Relaxed structures from a DFT study of interstitial O in a stack of monoclinic HfO2(010) between TiN(001) electrodes

They can include metastable forms and reference structures, such as a clean host or a free molecule. Learned potentials proposed many of the starting structures, and made any amorphous part.

A periodic cell (Hf56N60O113Ti60), relaxed in HSE06:
289
Lattice="10.59 0 0 3.6134 10.0883 0 0.1023 0.1834 29.9502" pbc="T T T"
Ti 3.301 1.341 0.046
N 10.058 4.46 0.02
Ti 3.907 5.81 0.024
Ti 10.387 6.553 0.009
Ti 8.655 9.064 0.033
N 6.577 9.461 0.042
N 9.411 0.217 0.093
Ti 7.372 0.636 0.065
N 5.297 1.063 0.09
Ti 9.677 2.34 0.109
Ti 5.717 3.162 0.088
Ti 12.059 4.109 0.101
Ti 8.03 4.879 0.059
N 5.955 5.283 0.057
N 12.414 6.135 0.052
Ti 6.273 7.383 0.067
N 10.711 8.635 0.1
Ti 4.47 9.794 0.096
Ti 12.693 8.225 0.211
N 7.375 0.651 2.142
N 3.265 1.479 2.084
Ti 1.216 1.905 2.115
N 9.746 2.344 2.13
Ti 7.693 2.766 2.143
N 5.637 3.172 2.114
Ti 3.575 3.611 2.079
N 1.524 4.004 2.127
Ti 10.076 4.456 2.121
N 8.007 4.859 2.116
Ti 5.952 5.279 2.135
N 3.897 5.69 2.106
N 10.372 6.537 2.135
Ti 8.316 6.96 2.148
N 6.273 7.361 2.123
Ti 4.232 7.773 2.104
N 8.62 9.051 2.135
N 4.508 9.888 2.127
Ti 9.422 0.256 2.176
Ti 5.31 1.05 2.178
Ti 12.416 6.089 2.166
N 12.733 8.216 2.158
Ti 10.645 8.623 2.194
Ti 6.59 9.452 2.152
N 9.429 0.225 4.237
N 5.325 1.06 4.238
Ti 3.259 1.492 4.218
N 1.212 1.902 4.2
Ti 9.747 2.328 4.208
N 7.696 2.747 4.239
Ti 5.644 3.186 4.19
N 3.585 3.58 4.204
Ti 1.521 4.021 4.205
N 10.063 4.431 4.248
N 5.953 5.26 4.223
Ti 3.9 5.681 4.249
N 8.321 6.946 4.248
Ti 6.252 7.347 4.247
N 4.206 7.782 4.225
N 6.568 9.463 4.231
Ti 4.493 9.871 4.222
Ti 7.399 0.651 4.272
Ti 8.016 4.842 4.254
N 12.43 6.108 4.252
Ti 10.376 6.522 4.304
Ti 12.739 8.211 4.256
N 10.681 8.634 4.268
Ti 8.639 9.025 4.253
Ti 9.447 0.23 6.311
Ti 5.319 1.074 6.287
N 3.267 1.474 6.311
Ti 1.232 1.925 6.269
N 9.748 2.324 6.328
Ti 7.678 2.744 6.318
Ti 3.579 3.561 6.308
N 1.538 4.003 6.326
Ti 5.956 5.238 6.324
N 3.901 5.671 6.333
Ti 12.436 6.094 6.348
N 6.263 7.342 6.332
Ti 4.217 7.767 6.319
N 12.743 8.208 6.344
Ti 6.579 9.447 6.328
N 4.518 9.882 6.311
N 7.384 0.642 6.378
N 5.634 3.154 6.36
Ti 10.075 4.422 6.386
N 8.005 4.832 6.351
N 10.38 6.525 6.37
Ti 8.323 6.931 6.357
Ti 10.66 8.625 6.371
N 8.627 9.045 6.353
N 1.225 1.916 8.335
Ti 7.39 0.724 8.447
N 5.328 1.042 8.397
Ti 3.25 1.497 8.353
Ti 9.803 2.249 8.385
N 7.682 2.733 8.415
N 3.564 3.547 8.415
Ti 1.587 3.972 8.375
Ti 7.942 4.756 8.39
Ti 3.945 5.642 8.383
Ti 10.385 6.536 8.395
Ti 6.223 7.31 8.374
N 4.21 7.772 8.377
Ti 12.812 8.245 8.378
Ti 8.623 9.102 8.379
Ti 4.474 9.905 8.352
N 9.447 0.227 8.455
Ti 5.584 3.101 8.538
N 5.964 5.217 8.506
N 12.466 6.135 8.546
N 8.336 6.925 8.503
N 6.556 9.429 8.487
N 10.074 4.403 8.555
N 10.659 8.631 8.573
O 3.19 1.291 10.379
O 9.911 2.285 10.443
O 4.034 5.582 10.428
O 4.456 9.89 10.402
O 7.651 0.536 10.516
O 5.297 3.234 10.518
O 8.01 4.923 10.495
O 10.387 6.489 10.519
O 6.339 7.302 10.485
O 12.642 8.277 10.52
O 8.538 8.946 10.477
O 1.618 4.274 10.561
Hf 6.365 9.45 10.69
Hf 10.089 4.227 10.75
Hf 10.62 8.814 10.902
Hf 2.292 6.312 10.983
Hf 8.286 6.916 11.054
Hf 9.636 0.39 11.209
Hf 5.902 4.973 11.221
Hf 3.202 2.956 11.392
O 9.499 7.801 12.496
O 1.617 2.759 12.641
O 4.165 4.279 12.726
O 7.209 6.234 12.656
O 3.653 6.822 12.672
O 6.744 3.806 12.816
O 9.612 4.344 12.756
O 11.964 6.02 12.843
O 6.361 9.154 12.757
O 11.628 9.176 12.765
O 9.303 1.595 12.916
O 4.092 1.668 12.88
O 3.616 9.538 12.885
Hf 4.721 8.158 13.727
Hf 10.693 2.873 13.839
Hf 5.346 2.94 13.91
Hf 10.885 7.43 13.862
Hf 8.031 5.008 14.083
Hf 3 5.382 14.119
Hf 3.775 0.131 14.267
Hf 9.109 0.095 14.278
O 5.552 1.158 14.835
O 9.725 6.18 14.874
O 10.739 1.232 15.048
O 4.544 6.361 14.981
O 1.462 3.957 15.197
O 6.731 3.803 15.342
O 4.107 3.878 15.33
O 11.284 8.85 15.334
O 5.951 8.913 15.301
O 9.372 3.752 15.363
O 12.36 6.485 15.422
O 3.352 8.813 15.368
O 8.535 8.939 15.399
O 2.842 1.277 15.628
O 7.222 6.249 15.616
O 8.105 1.206 15.7
Hf 10.776 5.174 16.334
Hf 1.137 0.147 16.424
Hf 6.396 0.113 16.363
Hf 5.558 5.245 16.393
Hf 8.118 2.902 16.825
Hf 2.834 2.97 16.812
Hf 7.343 7.945 16.782
Hf 12.618 7.99 16.861
O 6.394 1.849 17.495
O 1.166 1.895 17.511
O 5.616 6.926 17.525
O 10.901 6.899 17.486
O 4.275 4.307 17.865
O 9.572 4.302 17.859
O 1.627 4.352 17.89
O 8.774 9.335 17.905
O 3.459 9.36 17.884
O 6.125 9.359 17.928
O 6.914 4.308 17.959
O 11.411 9.338 17.959
O 3.773 1.881 18.291
O 9.06 1.872 18.324
O 2.965 6.879 18.259
O 8.264 6.883 18.28
Hf 5.507 2.922 18.979
Hf 10.795 2.938 18.972
Hf 9.966 7.942 18.98
Hf 4.68 7.964 18.991
Hf 3.782 0.135 19.394
Hf 9.051 0.152 19.431
Hf 2.933 5.173 19.414
Hf 8.216 5.152 19.418
O 5.496 1.203 20.116
O 10.783 1.201 20.07
O 4.644 6.23 20.09
O 9.94 6.223 20.108
O 1.51 3.798 20.425
O 5.944 8.85 20.437
O 6.803 3.771 20.473
O 9.441 3.774 20.54
O 3.293 8.843 20.524
O 11.233 8.839 20.478
O 4.153 3.802 20.558
O 8.599 8.842 20.554
O 2.86 1.181 20.894
O 7.268 6.232 20.861
O 12.605 6.244 20.895
O 8.143 1.179 20.955
Hf 1.109 0.185 21.554
Hf 6.407 0.151 21.597
Hf 5.592 5.166 21.576
Hf 10.881 5.168 21.558
Hf 2.889 2.869 22.03
Hf 7.299 7.937 21.976
Hf 12.61 7.965 21.998
Hf 8.208 2.883 22.095
O 1.153 1.888 22.678
O 5.573 6.903 22.692
O 10.928 6.855 22.737
O 6.464 1.817 22.827
O 9.604 4.353 23.023
O 3.433 9.412 23.022
O 1.74 4.279 23.09
O 4.314 4.294 23.105
O 6.932 4.27 23.103
O 11.391 9.32 23.108
O 6.112 9.359 23.06
O 8.721 9.361 23.096
O 8.248 6.879 23.421
O 9.264 1.85 23.548
O 3.739 1.851 23.596
O 2.951 6.977 23.557
Hf 4.69 8.127 24.129
Hf 10.878 3.059 24.205
Hf 9.929 7.92 24.16
Hf 5.461 2.917 24.267
Hf 3.005 5.234 24.536
Hf 8.165 5.169 24.593
Hf 7.348 10.088 24.61
Hf 12.595 10.126 24.635
O 5.191 1.258 25.527
O 11.876 4.831 25.473
O 4.7 6.595 25.533
O 9.374 3.799 25.633
O 6.803 3.914 25.611
O 9.612 6.366 25.584
O 8.555 8.738 25.606
O 11.134 8.902 25.56
O 5.859 9.067 25.603
O 0.928 1.901 25.666
O 4.151 4.001 25.736
O 3.299 8.906 25.663
O 7.968 1.35 25.79
Hf 9.991 10.157 26.635
Hf 6.022 5.429 26.911
Hf 10.532 4.864 27.04
Hf 7.908 2.868 27.233
Hf 8.485 7.264 27.236
Hf 4.594 8.159 27.172
Hf 1.153 1.834 27.659
O 3.18 1.824 27.849
Hf 3.712 3.754 27.8
O 8.112 5.061 27.753
O 6.43 7.359 27.764
O 9.87 2.803 27.907
O 5.83 3.522 27.911
O 1.634 4.033 27.906
O 4.132 5.923 27.878
O 10.367 6.636 27.955
O 8.918 9.14 28.009
O 4.499 9.983 27.96
O 7.32 1.081 28.082
N 4.277 7.983 29.809
N 1.283 2.05 29.92
N 7.803 2.962 29.923
N 3.687 3.783 29.912
N 8.42 7.138 29.913

A periodic cell (Hf56N60O113Ti60), relaxed in HSE06:
289
Lattice="10.59 0 0 3.6134 10.0883 0 0.1023 0.1834 29.9502" pbc="T T T"
Ti 3.334 1.369 0.049
N 10.091 4.488 0.031
Ti 3.94 5.841 0.028
Ti 10.419 6.583 0.002
Ti 8.691 9.089 0.035
N 9.446 0.248 0.099
Ti 7.407 0.667 0.064
N 5.329 1.092 0.103
Ti 9.708 2.368 0.116
Ti 5.749 3.2 0.093
Ti 1.501 4.137 0.106
Ti 8.061 4.905 0.064
N 5.989 5.313 0.065
N 12.447 6.168 0.057
Ti 6.31 7.407 0.075
N 10.745 8.665 0.102
N 6.611 9.492 0.055
Ti 4.505 9.823 0.106
Ti 12.727 8.26 0.22
N 7.414 0.689 2.149
N 3.306 1.517 2.09
Ti 1.256 1.947 2.116
N 9.786 2.382 2.139
Ti 7.731 2.806 2.147
N 5.677 3.209 2.121
Ti 3.617 3.649 2.09
N 1.564 4.04 2.129
Ti 10.112 4.494 2.134
N 8.045 4.897 2.129
Ti 5.994 5.314 2.145
N 3.938 5.728 2.11
N 10.41 6.576 2.14
Ti 8.355 6.993 2.148
N 6.315 7.396 2.131
Ti 4.277 7.809 2.123
N 8.661 9.086 2.147
N 4.55 9.927 2.134
Ti 9.459 0.298 2.188
Ti 5.354 1.087 2.185
Ti 12.454 6.122 2.17
N 12.773 8.256 2.161
Ti 10.679 8.662 2.195
Ti 6.638 9.488 2.164
N 9.482 0.275 4.247
N 5.375 1.109 4.244
Ti 3.304 1.539 4.229
N 1.262 1.951 4.206
Ti 9.798 2.371 4.217
N 7.745 2.796 4.25
Ti 5.694 3.237 4.193
N 3.633 3.629 4.206
Ti 1.57 4.063 4.2
N 6.002 5.307 4.239
Ti 3.95 5.729 4.25
N 12.48 6.156 4.248
N 4.257 7.83 4.226
N 6.619 9.511 4.239
Ti 4.538 9.926 4.227
Ti 7.456 0.696 4.285
N 10.113 4.477 4.258
Ti 8.063 4.894 4.274
Ti 10.424 6.574 4.312
N 8.373 6.989 4.266
Ti 6.309 7.385 4.254
Ti 12.784 8.268 4.255
N 10.733 8.68 4.277
Ti 8.696 9.063 4.271
Ti 9.513 0.298 6.312
Ti 5.375 1.141 6.299
N 3.326 1.53 6.314
Ti 1.295 1.985 6.276
N 9.809 2.382 6.348
Ti 7.734 2.814 6.342
Ti 3.645 3.618 6.297
N 1.595 4.059 6.327
Ti 6.017 5.284 6.343
N 3.959 5.731 6.34
Ti 12.486 6.145 6.337
N 6.327 7.395 6.34
Ti 4.282 7.829 6.309
N 12.806 8.27 6.34
Ti 6.65 9.506 6.335
N 4.582 9.942 6.315
N 7.448 0.702 6.378
N 5.69 3.214 6.375
Ti 10.123 4.475 6.387
N 8.062 4.886 6.381
N 10.44 6.577 6.374
Ti 8.39 6.97 6.397
Ti 10.721 8.678 6.391
N 8.691 9.101 6.357
N 1.293 1.982 8.348
N 9.534 0.297 8.447
Ti 7.478 0.828 8.418
N 5.398 1.109 8.422
Ti 3.31 1.552 8.354
Ti 9.886 2.366 8.429
N 3.614 3.624 8.374
Ti 1.643 4.048 8.376
Ti 8.011 4.765 8.432
Ti 3.969 5.741 8.4
Ti 10.514 6.514 8.394
Ti 6.248 7.383 8.371
N 4.28 7.846 8.37
Ti 12.904 8.297 8.366
Ti 8.69 9.202 8.361
Ti 4.565 9.963 8.356
N 7.738 2.799 8.453
N 6.008 5.279 8.523
N 12.523 6.207 8.509
N 8.421 6.98 8.539
N 10.739 8.703 8.539
N 6.643 9.482 8.492
Ti 5.604 3.168 8.569
N 10.146 4.471 8.635
O 3.265 1.327 10.373
O 4.045 5.83 10.444
O 4.59 9.941 10.397
O 7.793 0.62 10.52
O 9.995 2.338 10.462
O 5.146 3.323 10.541
O 1.786 4.362 10.499
O 6.43 7.373 10.48
O 12.763 8.37 10.502
O 7.931 4.97 10.615
O 10.533 6.611 10.572
O 8.662 9.003 10.628
Hf 8.402 6.896 10.721
Hf 10.733 8.929 10.726
Hf 6.488 9.485 10.738
Hf 10.396 4.14 11.123
Hf 12.854 6.409 11.089
Hf 9.792 0.398 11.182
Hf 5.817 5.091 11.231
Hf 3.159 2.96 11.428
O 1.224 2.917 12.41
O 11.26 8.827 12.735
O 6.679 3.915 12.789
O 4.049 4.273 12.753
O 11.725 5.757 12.8
O 3.318 6.784 12.817
O 8.892 6.895 12.772
O 6.346 9.194 12.752
O 3.548 9.341 12.843
O 9.224 1.413 12.908
O 9.435 4.192 12.895
O 6.187 6.371 12.93
O 3.871 1.732 12.963
Hf 4.829 7.872 13.662
Hf 10.505 2.753 13.942
Hf 5.33 2.952 13.909
Hf 7.822 5.365 13.872
Hf 10.653 7.168 13.857
Hf 2.848 5.253 14.184
Hf 12.661 9.942 14.229
Hf 3.682 0.113 14.286
O 5.514 1.103 14.737
O 10.672 1.038 14.985
O 9.553 6.032 15.074
O 4.365 6.266 15.067
O 1.427 3.825 15.184
O 4.053 3.77 15.345
O 6.686 3.794 15.324
O 11.16 8.7 15.29
O 5.845 8.82 15.273
O 12.165 6.377 15.386
O 3.231 8.698 15.426
O 8.441 8.895 15.382
O 9.446 3.542 15.52
O 7.061 6.277 15.573
O 8.059 1.074 15.656
O 2.75 1.177 15.672
Hf 9.95 10.12 16.302
Hf 10.703 5.031 16.395
Hf 5.486 5.167 16.403
Hf 4.637 10.11 16.416
Hf 8.038 2.807 16.786
Hf 2.763 2.866 16.826
Hf 7.263 7.899 16.802
Hf 12.515 7.888 16.852
O 6.293 1.767 17.44
O 1.061 1.806 17.494
O 10.844 6.782 17.543
O 5.569 6.842 17.562
O 1.567 4.246 17.905
O 4.208 4.228 17.875
O 9.497 4.238 17.938
O 3.379 9.274 17.918
O 6.05 9.287 17.927
O 8.705 9.264 17.891
O 11.334 9.256 17.935
O 6.85 4.222 17.955
O 2.91 6.786 18.242
O 3.7 1.805 18.309
O 8.968 1.794 18.328
O 8.196 6.811 18.276
Hf 5.454 2.846 18.963
Hf 10.721 2.849 18.979
Hf 4.609 7.887 18.995
Hf 9.897 7.87 18.972
Hf 2.874 5.095 19.415
Hf 8.154 5.074 19.416
Hf 7.337 10.147 19.391
Hf 12.596 10.159 19.418
O 5.45 1.133 20.104
O 10.715 1.125 20.077
O 4.57 6.164 20.111
O 9.857 6.171 20.138
O 1.448 3.731 20.434
O 5.886 8.785 20.438
O 6.746 3.706 20.472
O 3.237 8.773 20.539
O 11.177 8.778 20.472
O 4.102 3.729 20.556
O 9.384 3.707 20.567
O 8.543 8.783 20.558
O 2.811 1.114 20.898
O 7.206 6.174 20.864
O 12.545 6.182 20.895
O 8.096 1.115 20.964
Hf 5.543 5.107 21.569
Hf 10.825 5.116 21.552
Hf 4.673 10.212 21.552
Hf 9.976 10.188 21.589
Hf 2.844 2.807 22.024
Hf 7.253 7.876 21.972
Hf 12.564 7.904 21.999
Hf 8.165 2.822 22.098
O 1.114 1.828 22.686
O 5.53 6.848 22.7
O 6.42 1.767 22.831
O 10.892 6.798 22.752
O 9.568 4.309 23.041
O 3.397 9.364 23.032
O 1.707 4.22 23.097
O 4.278 4.245 23.101
O 6.899 4.22 23.11
O 6.082 9.308 23.061
O 8.69 9.32 23.099
O 11.357 9.267 23.109
O 8.217 6.845 23.427
O 3.712 1.813 23.6
O 9.236 1.804 23.555
O 2.92 6.936 23.572
Hf 4.668 8.083 24.127
Hf 10.85 3.013 24.205
Hf 9.905 7.89 24.159
Hf 5.437 2.891 24.267
Hf 2.968 5.185 24.521
Hf 8.153 5.133 24.583
Hf 7.334 10.056 24.597
Hf 12.57 10.08 24.629
O 5.174 1.235 25.528
O 11.85 4.81 25.473
O 4.719 6.58 25.546
O 9.357 3.769 25.649
O 6.788 3.906 25.619
O 9.598 6.339 25.589
O 8.545 8.719 25.617
O 11.113 8.878 25.565
O 5.845 9.049 25.603
O 0.942 1.896 25.681
O 4.127 3.984 25.74
O 3.286 8.884 25.676
O 7.963 1.326 25.794
Hf 9.989 10.155 26.634
Hf 6.035 5.439 26.917
Hf 10.527 4.861 27.042
Hf 7.919 2.866 27.225
Hf 8.495 7.263 27.233
Hf 4.614 8.174 27.158
Hf 1.174 1.847 27.665
Hf 3.725 3.775 27.803
O 8.134 5.065 27.762
O 6.45 7.369 27.775
O 3.202 1.843 27.872
O 9.887 2.811 27.919
O 5.845 3.535 27.925
O 1.649 4.052 27.913
O 4.151 5.944 27.897
O 10.385 6.643 27.955
O 8.93 9.145 28.019
O 4.526 9.995 27.97
O 7.326 1.088 28.087
N 4.311 8.012 29.837
N 1.316 2.078 29.931
N 7.833 2.988 29.931
N 3.716 3.813 29.919
N 8.454 7.164 29.925

A periodic cell (Hf56N60O112Ti60), relaxed in HSE06:
288
Lattice="10.59 0 0 3.6134 10.0883 0 0.1023 0.1834 29.9502" pbc="T T T"
Ti 3.298 1.341 0.047
N 10.055 4.461 0.023
Ti 3.903 5.812 0.024
Ti 10.383 6.554 0.011
Ti 8.652 9.064 0.034
N 6.574 9.461 0.043
N 9.408 0.218 0.094
Ti 7.368 0.637 0.067
N 5.294 1.064 0.091
Ti 9.674 2.341 0.111
Ti 5.714 3.163 0.089
Ti 12.056 4.11 0.102
Ti 8.027 4.88 0.061
N 5.952 5.284 0.061
N 12.411 6.136 0.054
Ti 6.271 7.384 0.069
N 10.707 8.636 0.101
Ti 4.466 9.794 0.098
Ti 12.689 8.226 0.213
N 7.37 0.652 2.142
N 3.261 1.481 2.086
Ti 1.211 1.906 2.117
N 9.742 2.345 2.131
Ti 7.689 2.768 2.147
N 5.632 3.173 2.116
Ti 3.57 3.612 2.08
N 1.52 4.005 2.129
Ti 10.072 4.456 2.124
N 8.002 4.86 2.118
Ti 5.947 5.281 2.137
N 3.893 5.691 2.108
N 10.367 6.538 2.137
N 6.268 7.362 2.125
Ti 4.227 7.775 2.108
N 8.615 9.052 2.137
N 4.504 9.889 2.129
Ti 9.419 0.256 2.177
Ti 5.304 1.051 2.179
Ti 12.412 6.089 2.168
Ti 8.311 6.961 2.151
N 12.729 8.216 2.16
Ti 10.64 8.624 2.196
Ti 6.585 9.453 2.152
N 9.423 0.227 4.239
N 5.319 1.061 4.24
Ti 3.255 1.493 4.221
N 1.206 1.903 4.203
Ti 9.74 2.329 4.21
N 7.689 2.748 4.241
Ti 5.637 3.187 4.194
N 3.579 3.582 4.207
Ti 1.515 4.022 4.208
N 5.947 5.261 4.227
Ti 6.247 7.348 4.25
N 4.201 7.783 4.228
N 6.563 9.464 4.234
Ti 4.488 9.872 4.223
Ti 7.391 0.652 4.271
N 10.057 4.432 4.25
Ti 8.01 4.844 4.257
Ti 3.894 5.681 4.253
N 12.424 6.109 4.255
Ti 10.37 6.524 4.306
N 8.315 6.947 4.251
Ti 12.732 8.212 4.258
N 10.675 8.636 4.27
Ti 8.633 9.028 4.256
Ti 9.441 0.231 6.313
Ti 5.311 1.074 6.29
N 3.26 1.475 6.314
Ti 1.224 1.925 6.271
N 9.74 2.325 6.33
Ti 7.67 2.745 6.319
Ti 3.571 3.562 6.313
N 1.53 4.004 6.328
Ti 5.948 5.242 6.33
N 3.893 5.672 6.338
N 6.256 7.344 6.335
Ti 4.21 7.77 6.321
N 12.736 8.209 6.347
Ti 6.57 9.447 6.334
N 4.51 9.883 6.314
N 7.377 0.643 6.379
N 5.626 3.155 6.363
Ti 10.067 4.422 6.389
N 7.997 4.834 6.353
Ti 12.429 6.096 6.351
N 10.373 6.527 6.373
Ti 8.315 6.934 6.36
Ti 10.653 8.627 6.37
N 8.62 9.046 6.359
N 1.215 1.916 8.337
N 5.32 1.042 8.402
Ti 3.241 1.497 8.356
Ti 9.793 2.247 8.386
N 7.674 2.735 8.414
N 3.554 3.548 8.42
Ti 1.578 3.975 8.376
Ti 7.935 4.761 8.391
Ti 3.932 5.647 8.387
Ti 10.379 6.549 8.399
Ti 6.216 7.314 8.378
N 4.201 7.775 8.379
Ti 12.798 8.248 8.381
Ti 8.623 9.099 8.387
Ti 4.464 9.905 8.357
N 9.439 0.227 8.455
Ti 7.38 0.719 8.454
Ti 5.575 3.1 8.537
N 5.954 5.219 8.519
N 8.329 6.929 8.508
N 6.549 9.431 8.493
N 10.064 4.406 8.554
N 12.456 6.137 8.551
N 10.653 8.632 8.571
O 3.176 1.295 10.383
O 9.896 2.286 10.442
O 4.015 5.589 10.435
O 4.441 9.891 10.409
O 7.637 0.536 10.495
O 5.281 3.235 10.521
O 8.001 4.931 10.494
O 10.38 6.505 10.529
O 6.331 7.307 10.483
O 12.628 8.275 10.533
O 8.541 8.942 10.509
O 1.607 4.277 10.569
Hf 10.077 4.227 10.739
Hf 6.351 9.453 10.691
Hf 12.861 6.314 10.997
Hf 10.619 8.819 10.951
Hf 8.278 6.918 11.067
Hf 9.615 0.392 11.217
Hf 5.89 4.983 11.204
Hf 3.203 2.964 11.386
O 7.159 6.237 12.646
O 9.489 7.745 12.56
O 1.627 2.782 12.66
O 4.169 4.282 12.727
O 9.6 4.35 12.742
O 3.633 6.818 12.682
O 11.603 9.266 12.741
O 6.748 3.799 12.802
O 6.355 9.155 12.757
O 9.325 1.611 12.919
O 4.093 1.666 12.877
O 11.943 6.018 12.874
O 3.61 9.53 12.887
Hf 4.722 8.153 13.727
Hf 10.699 2.89 13.842
Hf 5.349 2.935 13.901
Hf 10.828 7.331 13.94
Hf 8.02 5.004 14.046
Hf 3.008 5.377 14.123
Hf 3.78 0.128 14.263
Hf 9.104 0.087 14.263
O 5.547 1.16 14.841
O 4.562 6.354 14.977
O 10.733 1.25 15.057
O 1.472 3.945 15.22
O 6.738 3.794 15.332
O 4.116 3.876 15.326
O 11.286 8.834 15.317
O 5.96 8.907 15.298
O 9.375 3.858 15.355
O 12.35 6.473 15.423
O 3.357 8.813 15.365
O 8.555 8.926 15.379
O 2.846 1.272 15.624
O 7.289 6.238 15.606
O 8.109 1.216 15.682
Hf 10.782 5.165 16.331
Hf 6.409 0.111 16.351
Hf 1.143 0.15 16.415
Hf 5.58 5.236 16.387
Hf 8.129 2.906 16.82
Hf 2.845 2.969 16.812
Hf 7.367 7.941 16.774
Hf 12.625 7.988 16.857
O 6.417 1.847 17.492
O 1.183 1.889 17.517
O 5.638 6.922 17.507
O 10.902 6.895 17.481
O 1.654 4.344 17.909
O 4.298 4.306 17.855
O 6.931 4.306 17.949
O 9.58 4.293 17.865
O 8.786 9.332 17.89
O 11.423 9.335 17.948
O 3.471 9.357 17.879
O 6.138 9.354 17.921
O 2.98 6.875 18.247
O 3.792 1.876 18.283
O 9.075 1.866 18.309
O 8.271 6.884 18.285
Hf 5.521 2.918 18.974
Hf 10.81 2.937 18.971
Hf 9.976 7.939 18.977
Hf 4.697 7.961 18.977
Hf 3.791 0.132 19.388
Hf 9.063 0.15 19.424
Hf 8.23 5.149 19.416
Hf 2.948 5.171 19.413
O 5.507 1.2 20.11
O 10.79 1.2 20.069
O 4.664 6.228 20.079
O 9.953 6.22 20.104
O 1.521 3.794 20.432
O 5.955 8.847 20.43
O 6.815 3.769 20.465
O 9.452 3.771 20.54
O 3.306 8.839 20.516
O 8.609 8.84 20.547
O 11.244 8.838 20.471
O 4.166 3.799 20.553
O 2.869 1.179 20.886
O 8.152 1.178 20.948
O 7.282 6.228 20.861
O 12.618 6.242 20.891
Hf 1.119 0.181 21.548
Hf 6.417 0.149 21.592
Hf 5.603 5.163 21.571
Hf 10.892 5.165 21.557
Hf 2.896 2.868 22.025
Hf 7.309 7.934 21.97
Hf 12.62 7.965 21.992
Hf 8.218 2.881 22.091
O 1.162 1.884 22.676
O 5.581 6.901 22.686
O 10.938 6.854 22.732
O 6.472 1.815 22.823
O 9.613 4.351 23.02
O 3.441 9.409 23.015
O 1.748 4.275 23.09
O 4.322 4.292 23.1
O 6.94 4.267 23.098
O 11.4 9.318 23.102
O 6.121 9.356 23.054
O 8.729 9.359 23.09
O 8.256 6.877 23.417
O 9.272 1.848 23.545
O 3.748 1.849 23.591
O 2.959 6.975 23.552
Hf 4.697 8.125 24.123
Hf 10.885 3.057 24.203
Hf 9.936 7.918 24.156
Hf 5.467 2.915 24.262
Hf 3.011 5.233 24.534
Hf 8.171 5.168 24.59
Hf 7.355 10.086 24.605
Hf 12.6 10.125 24.631
O 5.197 1.256 25.524
O 11.882 4.834 25.472
O 4.704 6.595 25.529
O 9.379 3.798 25.63
O 6.807 3.912 25.608
O 9.616 6.365 25.582
O 8.561 8.736 25.602
O 11.14 8.901 25.556
O 5.865 9.067 25.598
O 0.931 1.903 25.668
O 4.157 4.002 25.735
O 3.305 8.906 25.657
O 7.974 1.347 25.789
Hf 9.995 10.155 26.633
Hf 6.022 5.428 26.906
Hf 10.535 4.865 27.036
Hf 7.909 2.867 27.232
Hf 8.485 7.264 27.233
Hf 4.599 8.162 27.165
Hf 1.152 1.835 27.662
O 8.11 5.062 27.75
Hf 3.711 3.755 27.8
O 6.43 7.357 27.761
O 3.178 1.825 27.851
O 9.869 2.805 27.907
O 5.829 3.524 27.912
O 1.633 4.033 27.907
O 4.133 5.924 27.877
O 10.366 6.635 27.955
O 8.918 9.139 28.007
O 4.497 9.983 27.96
O 7.317 1.083 28.082
N 4.274 7.984 29.814
N 1.28 2.051 29.921
N 7.8 2.963 29.926
N 3.685 3.784 29.912
N 8.417 7.138 29.915
